Relaxed surfaces of Hf4SiN3 (P63/mmc)

Miller indices refer to the conventional cell with roughly a = 3.2 Å, c = 23.8 Å. A slab's termination, or an adsorbate's site, needn't be the most stable one. Unless it was free, the lattice is the bulk crystal's, which may come from another functional.

A (10-10) slab (32 Hf, 24 N and 8 Si atoms), relaxed in RPBE with the first 48 atoms held:
64
Lattice="3.2365 0 0 0 23.991 0 0 0 30.8829" pbc="T T F"
N 0 0 11.237
N 0 11.995 11.237
Hf 0 15.931 11.237
Hf 0 20.055 11.237
Hf 1.618 1.353 12.171
Hf 1.618 10.643 12.171
N 1.618 14.617 12.171
N 1.618 21.369 12.171
N 0 2.622 13.106
N 0 9.374 13.106
Hf 0 13.348 13.106
Si 0 17.993 13.106
Hf 0 22.638 13.106
N 1.618 0 14.04
Hf 1.618 3.936 14.04
Hf 1.618 8.06 14.04
N 1.618 11.995 14.04
Hf 1.618 15.931 14.04
Hf 1.618 20.055 14.04
Hf 0 1.353 14.974
Si 0 5.998 14.974
Hf 0 10.643 14.974
N 0 14.617 14.974
N 0 21.369 14.974
N 1.618 2.622 15.909
N 1.618 9.374 15.909
Hf 1.618 13.348 15.909
Si 1.618 17.993 15.909
Hf 1.618 22.638 15.909
N 0 0 16.843
Hf 0 3.936 16.843
Hf 0 8.06 16.843
N 0 11.995 16.843
Hf 0 15.931 16.843
Hf 0 20.055 16.843
Hf 1.618 1.353 17.777
Si 1.618 5.998 17.777
Hf 1.618 10.643 17.777
N 1.618 14.617 17.777
N 1.618 21.369 17.777
N 0 2.622 18.711
N 0 9.374 18.711
Hf 0 13.348 18.711
Hf 0 22.638 18.711
N 1.618 0 19.646
Hf 1.618 3.936 19.646
Hf 1.618 8.06 19.646
N 1.618 11.995 19.646
Si 0 17.993 7.761
Hf 1.618 15.893 8.566
Hf 1.618 20.094 8.566
N 0 14.511 9.292
N 0 21.475 9.292
Si 1.618 17.993 10.249
Hf 1.618 13.391 10.392
Hf 1.618 22.595 10.392
Hf 0 1.396 20.491
Hf 0 10.6 20.491
Si 0 5.998 20.634
N 1.618 2.516 21.591
N 1.618 9.48 21.591
Hf 0 3.897 22.316
Hf 0 8.098 22.316
Si 1.618 5.998 23.122

A (10-10) slab (32 Hf, 24 N and 8 Si atoms), relaxed in RPBE with the first 32 atoms held:
64
Lattice="3.2365 0 0 0 23.991 0 0 0 30.8829" pbc="T T F"
Si 0 17.993 6.511
Hf 1.618 15.893 7.316
Hf 1.618 20.094 7.316
N 0 14.511 8.042
N 0 21.475 8.042
Si 1.618 17.993 8.999
Hf 1.618 13.391 9.142
Hf 1.618 22.595 9.142
N 0 0 9.987
N 0 11.995 9.987
Hf 0 15.931 9.987
Hf 0 20.055 9.987
Hf 1.618 1.353 10.921
Hf 1.618 10.643 10.921
N 1.618 14.617 10.921
N 1.618 21.369 10.921
N 0 2.622 11.856
N 0 9.374 11.856
Hf 0 13.348 11.856
Si 0 17.993 11.856
Hf 0 22.638 11.856
N 1.618 0 12.79
Hf 1.618 3.936 12.79
Hf 1.618 8.06 12.79
N 1.618 11.995 12.79
Hf 1.618 15.931 12.79
Hf 1.618 20.055 12.79
Hf 0 1.353 13.724
Si 0 5.998 13.724
Hf 0 10.643 13.724
N 0 14.617 13.724
N 0 21.369 13.724
N 1.618 2.711 14.575
N 1.618 9.284 14.575
Hf 1.618 13.313 14.629
Hf 1.618 22.674 14.629
Si 1.618 17.993 14.958
N 0 0.006 15.62
Hf 0 3.97 15.622
Hf 0 8.026 15.622
N 0 11.989 15.62
Hf 0 15.828 15.612
Hf 0 20.158 15.612
Hf 1.618 1.415 16.454
Si 1.618 5.998 16.529
Hf 1.618 10.58 16.454
N 1.618 14.586 16.604
N 1.618 21.4 16.604
Hf 0 13.215 17.358
Hf 0 22.772 17.358
N 0 2.629 17.471
N 0 9.366 17.471
Hf 1.618 3.959 18.38
Hf 1.618 8.037 18.38
N 1.618 11.999 18.398
N 1.618 23.988 18.398
Hf 0 1.408 19.224
Hf 0 10.587 19.224
Si 0 5.998 19.394
N 1.618 2.524 20.324
N 1.618 9.471 20.324
Hf 0 3.898 21.061
Hf 0 8.098 21.061
Si 1.618 5.998 21.87

A (10-10) slab with H added as an adsorbate (1 H, 64 Hf, 48 N and 16 Si atoms), relaxed in RPBE with the first 64 atoms held:
129
Lattice="6.4729 0 0 0 23.991 0 0 0 30.8829" pbc="T T F"
Si 0 17.993 6.511
Si 3.236 17.993 6.511
Hf 1.618 15.893 7.316
Hf 4.855 15.893 7.316
Hf 1.618 20.094 7.316
Hf 4.855 20.094 7.316
N 0 14.511 8.042
N 3.236 14.511 8.042
N 0 21.475 8.042
N 3.236 21.475 8.042
Si 1.618 17.993 8.999
Si 4.855 17.993 8.999
Hf 1.618 13.391 9.142
Hf 4.855 13.391 9.142
Hf 1.618 22.595 9.142
Hf 4.855 22.595 9.142
N 0 0 9.987
N 3.236 0 9.987
N 0 11.995 9.987
N 3.236 11.995 9.987
Hf 0 15.931 9.987
Hf 3.236 15.931 9.987
Hf 0 20.055 9.987
Hf 3.236 20.055 9.987
Hf 1.618 1.353 10.921
Hf 4.855 1.353 10.921
Hf 1.618 10.643 10.921
Hf 4.855 10.643 10.921
N 1.618 14.617 10.921
N 4.855 14.617 10.921
N 1.618 21.369 10.921
N 4.855 21.369 10.921
N 0 2.622 11.856
N 3.236 2.622 11.856
N 0 9.374 11.856
N 3.236 9.374 11.856
Hf 0 13.348 11.856
Hf 3.236 13.348 11.856
Si 0 17.993 11.856
Si 3.236 17.993 11.856
Hf 0 22.638 11.856
Hf 3.236 22.638 11.856
N 1.618 0 12.79
N 4.855 0 12.79
Hf 1.618 3.936 12.79
Hf 4.855 3.936 12.79
Hf 1.618 8.06 12.79
Hf 4.855 8.06 12.79
N 1.618 11.995 12.79
N 4.855 11.995 12.79
Hf 1.618 15.931 12.79
Hf 4.855 15.931 12.79
Hf 1.618 20.055 12.79
Hf 4.855 20.055 12.79
Hf 0 1.353 13.724
Hf 3.236 1.353 13.724
Si 0 5.998 13.724
Si 3.236 5.998 13.724
Hf 0 10.643 13.724
Hf 3.236 10.643 13.724
N 0 14.617 13.724
N 3.236 14.617 13.724
N 0 21.369 13.724
N 3.236 21.369 13.724
N 1.618 2.702 14.577
N 4.855 2.702 14.57
N 1.618 9.293 14.577
N 4.855 9.293 14.57
Hf 1.618 13.316 14.627
Hf 4.855 13.314 14.63
Hf 1.618 22.67 14.627
Hf 4.855 22.672 14.63
Si 1.618 17.993 14.944
Si 4.855 17.993 14.95
N 0 0.004 15.618
N 3.236 0.004 15.618
Hf 0 3.961 15.61
Hf 3.236 3.961 15.61
Hf 0 8.034 15.61
Hf 3.236 8.034 15.61
N 0 11.992 15.618
N 3.236 11.992 15.618
Hf 0 15.828 15.613
Hf 3.237 15.828 15.613
Hf 0 20.158 15.613
Hf 3.237 20.158 15.613
Hf 4.855 1.404 16.448
Hf 4.855 10.591 16.448
Hf 1.618 1.403 16.455
Si 1.618 5.998 16.543
Si 4.855 5.998 16.5
Hf 1.618 10.592 16.455
N 1.618 14.59 16.61
N 4.855 14.588 16.607
N 1.618 21.397 16.61
N 4.855 21.398 16.607
Hf 0 13.218 17.36
Hf 3.236 13.218 17.36
Hf 0 22.768 17.36
Hf 3.236 22.768 17.36
N 0.012 2.618 17.457
N 3.225 2.618 17.457
N 0.012 9.378 17.457
N 3.225 9.378 17.457
Hf 4.855 3.925 18.327
Hf 4.855 8.071 18.327
N 1.618 -0.001 18.402
N 4.855 -0.001 18.399
Hf 1.618 3.971 18.367
Hf 1.618 8.025 18.367
N 1.618 11.996 18.402
N 4.855 11.996 18.399
Hf 0.001 1.425 19.231
Hf 3.236 1.425 19.231
Hf 0.001 10.571 19.231
Hf 3.236 10.571 19.231
Si 3.314 5.998 19.291
Si 6.395 5.998 19.291
N 1.618 2.57 20.293
N 4.855 2.552 20.315
N 1.618 9.426 20.293
N 4.855 9.444 20.315
Hf 0.009 3.978 21.015
Hf 3.227 3.978 21.015
Hf 0.009 8.017 21.015
Hf 3.227 8.017 21.015
Si 4.855 5.998 21.813
Si 1.618 5.998 22.385
H 1.618 5.998 23.907

A (10-10) slab with H added as an adsorbate (1 H, 64 Hf, 48 N and 16 Si atoms), relaxed in RPBE with the first 64 atoms held:
129
Lattice="6.4729 0 0 0 23.991 0 0 0 30.8829" pbc="T T F"
Si 0 17.993 6.511
Si 3.236 17.993 6.511
Hf 1.618 15.893 7.316
Hf 4.855 15.893 7.316
Hf 1.618 20.094 7.316
Hf 4.855 20.094 7.316
N 0 14.511 8.042
N 3.236 14.511 8.042
N 0 21.475 8.042
N 3.236 21.475 8.042
Si 1.618 17.993 8.999
Si 4.855 17.993 8.999
Hf 1.618 13.391 9.142
Hf 4.855 13.391 9.142
Hf 1.618 22.595 9.142
Hf 4.855 22.595 9.142
N 0 0 9.987
N 3.236 0 9.987
N 0 11.995 9.987
N 3.236 11.995 9.987
Hf 0 15.931 9.987
Hf 3.236 15.931 9.987
Hf 0 20.055 9.987
Hf 3.236 20.055 9.987
Hf 1.618 1.353 10.921
Hf 4.855 1.353 10.921
Hf 1.618 10.643 10.921
Hf 4.855 10.643 10.921
N 1.618 14.617 10.921
N 4.855 14.617 10.921
N 1.618 21.369 10.921
N 4.855 21.369 10.921
N 0 2.622 11.856
N 3.236 2.622 11.856
N 0 9.374 11.856
N 3.236 9.374 11.856
Hf 0 13.348 11.856
Hf 3.236 13.348 11.856
Si 0 17.993 11.856
Si 3.236 17.993 11.856
Hf 0 22.638 11.856
Hf 3.236 22.638 11.856
N 1.618 0 12.79
N 4.855 0 12.79
Hf 1.618 3.936 12.79
Hf 4.855 3.936 12.79
Hf 1.618 8.06 12.79
Hf 4.855 8.06 12.79
N 1.618 11.995 12.79
N 4.855 11.995 12.79
Hf 1.618 15.931 12.79
Hf 4.855 15.931 12.79
Hf 1.618 20.055 12.79
Hf 4.855 20.055 12.79
Hf 0 1.353 13.724
Hf 3.236 1.353 13.724
Si 0 5.998 13.724
Si 3.236 5.998 13.724
Hf 0 10.643 13.724
Hf 3.236 10.643 13.724
N 0 14.617 13.724
N 3.236 14.617 13.724
N 0 21.369 13.724
N 3.236 21.369 13.724
N 1.618 2.717 14.583
N 4.855 2.715 14.575
N 1.618 9.279 14.581
N 4.855 9.28 14.579
Hf 1.618 13.317 14.623
Hf 4.855 13.315 14.624
Hf 1.618 22.673 14.623
Hf 4.855 22.674 14.623
Si 1.618 17.994 14.934
Si 4.855 17.994 14.933
N 0 0.009 15.618
N 3.237 0.009 15.618
Hf 0.001 3.971 15.631
Hf 3.235 3.971 15.631
Hf 0.001 8.021 15.631
Hf 3.236 8.021 15.631
N 3.238 11.987 15.615
N 6.472 11.987 15.615
Hf 0 15.834 15.605
Hf 3.237 15.834 15.605
Hf 0 20.154 15.606
Hf 3.237 20.154 15.606
Hf 1.618 10.577 16.448
Hf 1.618 1.42 16.462
Hf 4.855 1.423 16.452
Si 1.618 5.996 16.541
Si 4.855 5.992 16.538
Hf 4.855 10.575 16.452
N 1.618 14.595 16.594
N 4.855 14.596 16.592
N 1.618 21.392 16.595
N 4.855 21.394 16.593
Hf 3.237 13.216 17.349
Hf 6.472 13.216 17.349
Hf 0 22.764 17.348
Hf 3.236 22.764 17.348
N 0.003 2.648 17.479
N 3.234 2.648 17.479
N 0.008 9.36 17.471
N 3.229 9.36 17.471
Hf 1.618 3.983 18.429
Hf 4.855 3.964 18.398
Hf 1.618 7.998 18.413
Hf 4.855 8.021 18.391
N 1.618 12.01 18.379
N 4.855 12.014 18.38
N 1.618 23.978 18.375
N 4.855 23.968 18.392
Hf 3.241 1.394 19.203
Hf 6.468 1.394 19.203
Hf 0.001 10.605 19.21
Hf 3.236 10.605 19.21
Si 3.299 5.962 19.5
Si 6.41 5.962 19.5
N 1.618 2.478 20.219
N 1.618 9.503 20.318
N 4.855 9.516 20.326
N 4.855 2.505 20.359
Hf 3.253 8.164 21.05
Hf 6.457 8.164 21.05
Hf 0.062 3.77 21.194
Hf 3.174 3.77 21.194
Si 1.618 6.048 21.678
Si 4.855 5.967 21.836
H 1.618 3.337 22.534

A (10-10) slab with H added as an adsorbate (1 H, 64 Hf, 48 N and 16 Si atoms), relaxed in RPBE with the first 64 atoms held:
129
Lattice="6.4729 0 0 0 23.991 0 0 0 30.8829" pbc="T T F"
Si 0 17.993 6.511
Si 3.236 17.993 6.511
Hf 1.618 15.893 7.316
Hf 4.855 15.893 7.316
Hf 1.618 20.094 7.316
Hf 4.855 20.094 7.316
N 0 14.511 8.042
N 3.236 14.511 8.042
N 0 21.475 8.042
N 3.236 21.475 8.042
Si 1.618 17.993 8.999
Si 4.855 17.993 8.999
Hf 1.618 13.391 9.142
Hf 4.855 13.391 9.142
Hf 1.618 22.595 9.142
Hf 4.855 22.595 9.142
N 0 0 9.987
N 3.236 0 9.987
N 0 11.995 9.987
N 3.236 11.995 9.987
Hf 0 15.931 9.987
Hf 3.236 15.931 9.987
Hf 0 20.055 9.987
Hf 3.236 20.055 9.987
Hf 1.618 1.353 10.921
Hf 4.855 1.353 10.921
Hf 1.618 10.643 10.921
Hf 4.855 10.643 10.921
N 1.618 14.617 10.921
N 4.855 14.617 10.921
N 1.618 21.369 10.921
N 4.855 21.369 10.921
N 0 2.622 11.856
N 3.236 2.622 11.856
N 0 9.374 11.856
N 3.236 9.374 11.856
Hf 0 13.348 11.856
Hf 3.236 13.348 11.856
Si 0 17.993 11.856
Si 3.236 17.993 11.856
Hf 0 22.638 11.856
Hf 3.236 22.638 11.856
N 1.618 0 12.79
N 4.855 0 12.79
Hf 1.618 3.936 12.79
Hf 4.855 3.936 12.79
Hf 1.618 8.06 12.79
Hf 4.855 8.06 12.79
N 1.618 11.995 12.79
N 4.855 11.995 12.79
Hf 1.618 15.931 12.79
Hf 4.855 15.931 12.79
Hf 1.618 20.055 12.79
Hf 4.855 20.055 12.79
Hf 0 1.353 13.724
Hf 3.236 1.353 13.724
Si 0 5.998 13.724
Si 3.236 5.998 13.724
Hf 0 10.643 13.724
Hf 3.236 10.643 13.724
N 0 14.617 13.724
N 3.236 14.617 13.724
N 0 21.369 13.724
N 3.236 21.369 13.724
N 1.612 2.712 14.576
N 4.861 2.712 14.576
N 1.61 9.287 14.579
N 4.863 9.287 14.579
Hf 1.619 13.318 14.624
Hf 4.854 13.318 14.624
Hf 1.617 22.67 14.623
Hf 4.856 22.67 14.623
Si 1.62 17.994 14.937
Si 4.853 17.994 14.937
N 0 0.004 15.616
N 3.236 0.005 15.622
Hf 0 3.982 15.636
Hf 3.236 3.957 15.622
Hf 0 8.011 15.628
Hf 3.236 8.041 15.617
N 0 11.992 15.61
N 3.236 11.994 15.62
Hf 0 15.835 15.606
Hf 3.236 15.832 15.608
Hf 0 20.152 15.604
Hf 3.236 20.154 15.608
Hf 1.617 1.416 16.453
Hf 4.856 1.416 16.453
Hf 1.621 10.585 16.45
Hf 4.852 10.585 16.45
Si 1.654 5.997 16.568
Si 4.819 5.997 16.568
N 1.619 14.594 16.597
N 4.854 14.594 16.597
N 1.621 21.392 16.597
N 4.852 21.392 16.597
Hf 0 13.226 17.344
Hf 0 22.756 17.343
Hf 3.236 13.218 17.359
Hf 3.236 22.769 17.36
N 0 2.619 17.475
N 3.236 2.63 17.466
N 0 9.386 17.451
N 3.236 9.365 17.472
Hf 1.602 3.955 18.386
Hf 4.871 3.955 18.386
Hf 1.599 8.045 18.377
Hf 4.874 8.045 18.377
N 1.617 12.011 18.386
N 4.856 12.011 18.386
N 1.619 23.975 18.385
N 4.854 23.975 18.385
Hf 0 1.356 19.189
Hf 3.236 1.427 19.228
Si 3.236 5.993 19.218
Hf 0 10.624 19.194
Hf 3.236 10.569 19.241
Si 0 5.95 19.568
N 1.641 2.532 20.286
N 4.831 2.532 20.286
N 1.645 9.474 20.312
N 4.828 9.474 20.312
Hf 3.236 4.048 20.984
Hf 3.236 7.946 21.003
Hf 0 8.238 21.046
Hf 0 3.558 21.286
Si 1.288 5.967 21.864
Si 5.185 5.967 21.864
H 0 2.524 22.881

A (10-10) slab with S added as an adsorbate (64 Hf, 48 N, 1 S and 16 Si atoms), relaxed in RPBE with the first 64 atoms held:
129
Lattice="6.4729 0 0 0 23.991 0 0 0 30.8829" pbc="T T F"
Si 0 17.993 6.511
Si 3.236 17.993 6.511
Hf 1.618 15.893 7.316
Hf 4.855 15.893 7.316
Hf 1.618 20.094 7.316
Hf 4.855 20.094 7.316
N 0 14.511 8.042
N 3.236 14.511 8.042
N 0 21.475 8.042
N 3.236 21.475 8.042
Si 1.618 17.993 8.999
Si 4.855 17.993 8.999
Hf 1.618 13.391 9.142
Hf 4.855 13.391 9.142
Hf 1.618 22.595 9.142
Hf 4.855 22.595 9.142
N 0 0 9.987
N 3.236 0 9.987
N 0 11.995 9.987
N 3.236 11.995 9.987
Hf 0 15.931 9.987
Hf 3.236 15.931 9.987
Hf 0 20.055 9.987
Hf 3.236 20.055 9.987
Hf 1.618 1.353 10.921
Hf 4.855 1.353 10.921
Hf 1.618 10.643 10.921
Hf 4.855 10.643 10.921
N 1.618 14.617 10.921
N 4.855 14.617 10.921
N 1.618 21.369 10.921
N 4.855 21.369 10.921
N 0 2.622 11.856
N 3.236 2.622 11.856
N 0 9.374 11.856
N 3.236 9.374 11.856
Hf 0 13.348 11.856
Hf 3.236 13.348 11.856
Si 0 17.993 11.856
Si 3.236 17.993 11.856
Hf 0 22.638 11.856
Hf 3.236 22.638 11.856
N 1.618 0 12.79
N 4.855 0 12.79
Hf 1.618 3.936 12.79
Hf 4.855 3.936 12.79
Hf 1.618 8.06 12.79
Hf 4.855 8.06 12.79
N 1.618 11.995 12.79
N 4.855 11.995 12.79
Hf 1.618 15.931 12.79
Hf 4.855 15.931 12.79
Hf 1.618 20.055 12.79
Hf 4.855 20.055 12.79
Hf 0 1.353 13.724
Hf 3.236 1.353 13.724
Si 0 5.998 13.724
Si 3.236 5.998 13.724
Hf 0 10.643 13.724
Hf 3.236 10.643 13.724
N 0 14.617 13.724
N 3.236 14.617 13.724
N 0 21.369 13.724
N 3.236 21.369 13.724
N 1.618 2.715 14.572
N 4.855 2.718 14.58
N 1.618 9.283 14.574
N 4.855 9.284 14.581
Hf 1.618 13.315 14.624
Hf 4.855 13.316 14.624
Hf 1.618 22.675 14.622
Hf 4.855 22.673 14.622
Si 1.618 17.993 14.936
Si 4.855 17.993 14.938
N 0.001 0.006 15.617
N 3.236 0.006 15.617
Hf 0 3.968 15.635
Hf 3.237 3.968 15.635
Hf 3.238 8.027 15.626
Hf 6.471 8.027 15.626
N 3.237 11.992 15.615
N 6.472 11.992 15.615
Hf 0 15.832 15.608
Hf 3.236 15.832 15.608
Hf 0.001 20.155 15.607
Hf 3.236 20.155 15.607
Hf 1.618 10.588 16.446
Hf 1.618 1.417 16.457
Hf 4.855 1.413 16.45
Si 1.618 6.001 16.511
Si 4.855 5.998 16.547
Hf 4.855 10.585 16.453
N 1.618 14.594 16.596
N 4.855 14.596 16.597
N 1.618 21.391 16.593
N 4.855 21.392 16.595
Hf 0.001 22.764 17.348
Hf 3.235 22.764 17.348
Hf 0 13.219 17.352
Hf 3.237 13.219 17.352
N 3.238 2.633 17.476
N 6.471 2.633 17.476
N -0.001 9.369 17.463
N 3.237 9.369 17.463
Hf 1.618 3.969 18.386
Hf 4.855 3.961 18.405
Hf 1.618 8.039 18.362
Hf 4.855 8.025 18.405
N 1.618 12.008 18.387
N 4.855 12.012 18.39
N 1.618 23.971 18.397
N 4.855 23.978 18.382
Hf 0.001 1.39 19.206
Hf 3.236 1.39 19.206
Hf 3.241 10.599 19.211
Hf 6.468 10.599 19.211
Si 0.017 5.987 19.406
Si 3.22 5.987 19.406
N 1.618 2.529 20.298
N 4.855 2.491 20.267
N 1.618 9.494 20.311
N 4.855 9.502 20.326
Hf 0.016 8.13 21.036
Hf 3.22 8.13 21.036
Hf 0.002 3.839 21.116
Hf 3.234 3.839 21.116
Si 1.618 6.009 21.75
Si 4.855 6.079 21.838
S 4.855 4.205 23.128

A (10-10) slab (64 Hf, 48 N and 16 Si atoms), relaxed in RPBE with the first 64 atoms held:
128
Lattice="6.4729 0 0 0 23.991 0 0 0 30.8829" pbc="T T F"
Si 0 17.993 6.511
Si 3.236 17.993 6.511
Hf 1.618 15.893 7.316
Hf 4.855 15.893 7.316
Hf 1.618 20.094 7.316
Hf 4.855 20.094 7.316
N 0 14.511 8.042
N 3.236 14.511 8.042
N 0 21.475 8.042
N 3.236 21.475 8.042
Si 1.618 17.993 8.999
Si 4.855 17.993 8.999
Hf 1.618 13.391 9.142
Hf 4.855 13.391 9.142
Hf 1.618 22.595 9.142
Hf 4.855 22.595 9.142
N 0 0 9.987
N 3.236 0 9.987
N 0 11.995 9.987
N 3.236 11.995 9.987
Hf 0 15.931 9.987
Hf 3.236 15.931 9.987
Hf 0 20.055 9.987
Hf 3.236 20.055 9.987
Hf 1.618 1.353 10.921
Hf 4.855 1.353 10.921
Hf 1.618 10.643 10.921
Hf 4.855 10.643 10.921
N 1.618 14.617 10.921
N 4.855 14.617 10.921
N 1.618 21.369 10.921
N 4.855 21.369 10.921
N 0 2.622 11.856
N 3.236 2.622 11.856
N 0 9.374 11.856
N 3.236 9.374 11.856
Hf 0 13.348 11.856
Hf 3.236 13.348 11.856
Si 0 17.993 11.856
Si 3.236 17.993 11.856
Hf 0 22.638 11.856
Hf 3.236 22.638 11.856
N 1.618 0 12.79
N 4.855 0 12.79
Hf 1.618 3.936 12.79
Hf 4.855 3.936 12.79
Hf 1.618 8.06 12.79
Hf 4.855 8.06 12.79
N 1.618 11.995 12.79
N 4.855 11.995 12.79
Hf 1.618 15.931 12.79
Hf 4.855 15.931 12.79
Hf 1.618 20.055 12.79
Hf 4.855 20.055 12.79
Hf 0 1.353 13.724
Hf 3.236 1.353 13.724
Si 0 5.998 13.724
Si 3.236 5.998 13.724
Hf 0 10.643 13.724
Hf 3.236 10.643 13.724
N 0 14.617 13.724
N 3.236 14.617 13.724
N 0 21.369 13.724
N 3.236 21.369 13.724
N 1.618 2.71 14.577
N 4.855 2.71 14.577
N 1.618 9.286 14.576
N 4.855 9.286 14.576
Hf 1.618 13.315 14.625
Hf 4.855 13.315 14.625
Hf 1.618 22.671 14.625
Hf 4.855 22.671 14.626
Si 1.618 17.993 14.943
Si 4.855 17.993 14.943
N 0 0.004 15.617
N 3.237 0.004 15.617
Hf 0 3.968 15.621
Hf 3.236 3.968 15.621
Hf 0 8.027 15.621
Hf 3.236 8.027 15.621
N 0 11.991 15.617
N 3.237 11.991 15.617
Hf 0 15.83 15.61
Hf 3.236 15.83 15.61
Hf 0 20.156 15.61
Hf 3.236 20.156 15.61
Hf 1.618 1.411 16.452
Hf 4.855 1.412 16.451
Si 1.618 5.998 16.528
Si 4.855 5.998 16.528
Hf 1.618 10.584 16.451
Hf 4.855 10.584 16.451
N 1.618 14.591 16.601
N 4.855 14.591 16.601
N 1.618 21.396 16.601
N 4.855 21.396 16.601
Hf 0 13.218 17.355
Hf 3.237 13.218 17.355
Hf 0 22.769 17.355
Hf 3.236 22.769 17.355
N 0.001 2.627 17.465
N 3.236 2.627 17.465
N 0 9.369 17.465
N 3.236 9.369 17.465
Hf 1.618 3.959 18.375
Hf 4.855 3.958 18.374
Hf 1.618 8.037 18.374
Hf 4.855 8.038 18.374
N 1.618 12.003 18.395
N 4.855 12.003 18.394
N 1.618 23.983 18.394
N 4.855 23.983 18.395
Hf 0 1.406 19.219
Hf 3.237 1.406 19.219
Hf 0 10.589 19.218
Hf 3.236 10.589 19.218
Si 3.238 5.998 19.383
Si 6.472 5.998 19.383
N 1.618 2.522 20.317
N 4.855 2.521 20.318
N 1.618 9.473 20.316
N 4.855 9.474 20.317
Hf 0 3.898 21.051
Hf 3.237 3.898 21.051
Hf 0 8.098 21.051
Hf 3.237 8.098 21.051
Si 1.618 5.998 21.845
Si 4.855 5.998 21.848

A (10-10) slab with S added as an adsorbate (64 Hf, 48 N, 1 S and 16 Si atoms), relaxed in RPBE with the first 64 atoms held:
129
Lattice="6.4729 0 0 0 23.991 0 0 0 30.8829" pbc="T T F"
Si 0 17.993 6.511
Si 3.236 17.993 6.511
Hf 1.618 15.893 7.316
Hf 4.855 15.893 7.316
Hf 1.618 20.094 7.316
Hf 4.855 20.094 7.316
N 0 14.511 8.042
N 3.236 14.511 8.042
N 0 21.475 8.042
N 3.236 21.475 8.042
Si 1.618 17.993 8.999
Si 4.855 17.993 8.999
Hf 1.618 13.391 9.142
Hf 4.855 13.391 9.142
Hf 1.618 22.595 9.142
Hf 4.855 22.595 9.142
N 0 0 9.987
N 3.236 0 9.987
N 0 11.995 9.987
N 3.236 11.995 9.987
Hf 0 15.931 9.987
Hf 3.236 15.931 9.987
Hf 0 20.055 9.987
Hf 3.236 20.055 9.987
Hf 1.618 1.353 10.921
Hf 4.855 1.353 10.921
Hf 1.618 10.643 10.921
Hf 4.855 10.643 10.921
N 1.618 14.617 10.921
N 4.855 14.617 10.921
N 1.618 21.369 10.921
N 4.855 21.369 10.921
N 0 2.622 11.856
N 3.236 2.622 11.856
N 0 9.374 11.856
N 3.236 9.374 11.856
Hf 0 13.348 11.856
Hf 3.236 13.348 11.856
Si 0 17.993 11.856
Si 3.236 17.993 11.856
Hf 0 22.638 11.856
Hf 3.236 22.638 11.856
N 1.618 0 12.79
N 4.855 0 12.79
Hf 1.618 3.936 12.79
Hf 4.855 3.936 12.79
Hf 1.618 8.06 12.79
Hf 4.855 8.06 12.79
N 1.618 11.995 12.79
N 4.855 11.995 12.79
Hf 1.618 15.931 12.79
Hf 4.855 15.931 12.79
Hf 1.618 20.055 12.79
Hf 4.855 20.055 12.79
Hf 0 1.353 13.724
Hf 3.236 1.353 13.724
Si 0 5.998 13.724
Si 3.236 5.998 13.724
Hf 0 10.643 13.724
Hf 3.236 10.643 13.724
N 0 14.617 13.724
N 3.236 14.617 13.724
N 0 21.369 13.724
N 3.236 21.369 13.724
N 1.613 2.715 14.575
N 4.859 2.717 14.58
N 1.615 9.281 14.575
N 4.86 9.281 14.58
Hf 1.619 13.316 14.623
Hf 4.856 13.316 14.622
Hf 1.618 22.674 14.621
Hf 4.854 22.671 14.621
Si 1.618 17.993 14.931
Si 4.855 17.993 14.932
N 3.234 0.005 15.621
N 6.472 0.006 15.612
Hf -0.001 3.982 15.64
Hf 3.235 3.955 15.631
Hf 0.002 8.013 15.634
Hf 3.24 8.037 15.625
N 0.001 11.99 15.611
N 3.239 11.993 15.618
Hf 0.001 15.835 15.605
Hf 3.237 15.834 15.607
Hf 0 20.152 15.604
Hf 3.235 20.152 15.605
Hf 1.622 10.585 16.445
Hf 1.616 1.417 16.458
Hf 4.853 1.413 16.451
Si 1.651 6.001 16.546
Hf 4.857 10.582 16.452
Si 4.825 5.996 16.558
N 1.622 14.594 16.594
N 4.856 14.595 16.595
N 1.618 21.389 16.591
N 4.852 21.39 16.593
Hf 0.003 13.222 17.344
Hf 6.472 22.76 17.343
Hf 3.239 13.215 17.356
Hf 3.233 22.764 17.352
N 3.235 2.639 17.48
N 6.466 2.625 17.473
N 0.002 9.375 17.46
N 3.244 9.363 17.468
Hf 1.599 3.961 18.398
Hf 4.866 3.964 18.407
Hf 1.618 8.046 18.371
Hf 4.881 8.016 18.413
N 1.622 12.008 18.381
N 4.861 12.011 18.384
N 1.614 23.964 18.393
N 4.851 23.975 18.378
Hf 3.228 1.407 19.22
Hf 6.468 1.366 19.191
Hf 0.003 10.623 19.193
Hf 3.248 10.576 19.229
Si 3.217 5.983 19.282
Si 0.033 5.984 19.569
N 1.634 2.524 20.307
N 4.827 2.495 20.256
N 1.649 9.488 20.309
N 4.844 9.491 20.325
Hf 3.24 8.001 20.995
Hf 3.212 3.95 21.098
Hf 0.033 8.264 21.081
Hf 6.441 3.702 21.158
Si 1.341 6.007 21.826
Si 5.137 6.048 21.875
S 4.779 4.144 23.144
